Relaxed surfaces of YThPd2 (Amm2)

Miller indices refer to the conventional cell with roughly a = 4.6 Å, b = 3.8 Å, c = 10.8 Å. A slab's termination, or an adsorbate's site, needn't be the most stable one. Unless it was free, the lattice is the bulk crystal's, which may come from another functional.

A (001) slab (4 Pd, 2 Th and 2 Y atoms), relaxed in RPBE with the first 4 atoms held:
8
Lattice="3.826 0 0 0 4.6462 0 0 0 24.0874" pbc="T T F"
Th 0 2.323 6.696
Pd 1.913 0 7.095
Pd 1.913 2.323 9.011
Y 0 0 9.559
Th 1.913 2.323 12.065
Pd 0 0 12.566
Pd 0 2.323 14.413
Y 1.913 0 14.986

A (001) slab with H added as an adsorbate (1 H, 8 Pd, 4 Th and 4 Y atoms), relaxed in RPBE with the first 8 atoms held:
17
Lattice="3.826 4.6462 0 -3.826 4.6462 0 0 0 24.0874" pbc="T T F"
Th 0 2.323 6.696
Th 0 6.969 6.696
Pd -1.913 4.646 7.095
Pd 1.913 4.646 7.095
Pd -1.913 2.323 9.011
Pd 1.913 2.323 9.011
Y 0 0 9.559
Y 0 4.646 9.559
Th -1.913 2.323 12.079
Th 1.913 2.323 12.079
Pd 0 4.646 12.531
Pd 0 0 12.58
Pd 0 2.401 14.347
Pd 0 6.891 14.347
Y -2.054 4.646 15.067
Y 2.054 4.646 15.067
H 0 0 16.38

A (001) slab with H added as an adsorbate (1 H, 8 Pd, 4 Th and 4 Y atoms), relaxed in RPBE with the first 8 atoms held:
17
Lattice="3.826 4.6462 0 -3.826 4.6462 0 0 0 24.0874" pbc="T T F"
Th 0 2.323 6.696
Th 0 6.969 6.696
Pd -1.913 4.646 7.095
Pd 1.913 4.646 7.095
Pd -1.913 2.323 9.011
Pd 1.913 2.323 9.011
Y 0 0 9.559
Y 0 4.646 9.559
Th -1.907 6.969 12.059
Th 1.907 6.969 12.059
Pd 0 0.068 12.608
Pd 0 4.615 12.564
Pd 0 6.979 14.376
Pd 0 2.297 14.539
Y -1.867 4.609 14.998
Y 1.867 4.609 14.998
H 0 3.488 15.95

A (001) slab with H added as an adsorbate (1 H, 8 Pd, 4 Th and 4 Y atoms), relaxed in RPBE with the first 8 atoms held:
17
Lattice="3.826 4.6462 0 -3.826 4.6462 0 0 0 24.0874" pbc="T T F"
Y -1.913 4.646 6.634
Y 1.913 4.646 6.634
Pd 0 2.323 7.204
Pd 0 6.969 7.204
Pd 0 0 9.043
Pd 0 4.646 9.043
Th -1.913 2.323 9.559
Th 1.913 2.323 9.559
Y 0.002 0.009 12.05
Y 0.005 4.656 12.053
Pd -1.907 2.365 12.637
Pd -1.908 6.946 12.644
Pd 1.919 4.657 14.51
Pd -1.903 4.56 14.65
Th 0.027 2.308 14.938
Th -0.013 6.958 14.938
H -1.905 5.705 16.046
